Relaxed point defects in Zr6In2N (Fm-3m)

Each is one defect in a periodic cell, named by the atoms that it adds and removes. Nearby atoms may have rearranged, and its site needn't be the most stable one. Unless it was free, the lattice is the bulk crystal's, which may come from another functional.

One interstitial Be atom (BeIn16N8Zr48, net moment 5.9 μB), relaxed in r2SCAN with the lattice free:
73
Lattice="-9.0382 0 9.0382 0 -9.0382 9.0382 18.0764 18.0763 -18.0764" pbc="T T T"
Zr 15.771 13.567 -13.557
Zr 13.57 15.767 -13.557
Zr 13.554 13.55 -11.316
Zr 15.771 9.031 -9.022
Zr 13.554 11.273 -9.038
Zr 11.277 13.55 -9.038
N 13.554 13.55 -9.038
Zr 9.035 15.767 -9.022
Zr 9.035 9.031 -6.881
Zr 13.57 9.031 -6.822
In 6.778 11.288 -6.776
In 11.292 11.288 -6.776
Zr 9.035 13.567 -6.822
In 6.777 15.811 -6.777
Zr 9.035 6.669 -4.519
Zr 6.673 9.031 -4.519
Be 9.035 9.031 -4.519
Zr 11.397 9.031 -4.519
Zr 9.035 11.393 -4.519
Zr 4.516 4.512 -2.278
In 6.778 6.774 -2.262
In 11.292 6.774 -2.262
In 6.778 11.288 -2.262
Zr 9.035 4.496 -2.217
Zr 4.499 9.031 -2.217
Zr 9.035 9.031 -2.157
Zr 2.299 -0.007 0.016
Zr 4.516 2.235 0
Zr -0.003 2.296 0.016
Zr 9.035 2.296 -0.017
Zr 2.238 4.512 0
N 4.516 4.512 0
Zr 6.793 4.512 0
Zr 4.516 6.79 0
Zr 2.299 9.031 -0.017
N -0.003 -0.007 0.051
Zr 4.499 -0.007 2.216
Zr -0.003 4.496 2.216
Zr -0.003 -0.007 2.277
In -2.261 2.251 2.261
In 2.255 2.251 2.261
Zr 4.516 4.512 2.277
In -2.26 6.774 2.262
In 2.254 6.774 2.262
N -0.003 -4.474 4.519
Zr 2.299 -4.51 4.519
Zr 4.499 -2.309 4.519
Zr -0.003 -2.248 4.519
N -4.471 -0.007 4.519
Zr -2.245 -0.007 4.519
Zr 2.238 -0.007 4.519
N 4.464 -0.007 4.519
Zr -0.003 2.235 4.519
Zr -4.506 2.296 4.519
Zr 4.499 2.296 4.519
Zr -2.306 4.496 4.519
N -0.003 4.46 4.519
Zr 2.299 4.496 4.519
Zr -0.003 -4.51 6.821
In -2.262 -2.265 6.777
In 2.255 -2.265 6.777
Zr -4.506 -0.007 6.821
Zr -0.003 -0.007 6.76
In -2.261 2.251 6.777
In 2.255 2.251 6.777
Zr -2.245 -4.526 9.038
Zr -0.003 -2.309 9.022
Zr -4.522 -2.249 9.038
Zr -2.306 -0.007 9.022
N -0.003 -0.007 8.986
Zr -4.522 -4.526 11.315
In -6.783 -2.265 11.299
In -6.785 -6.788 15.814
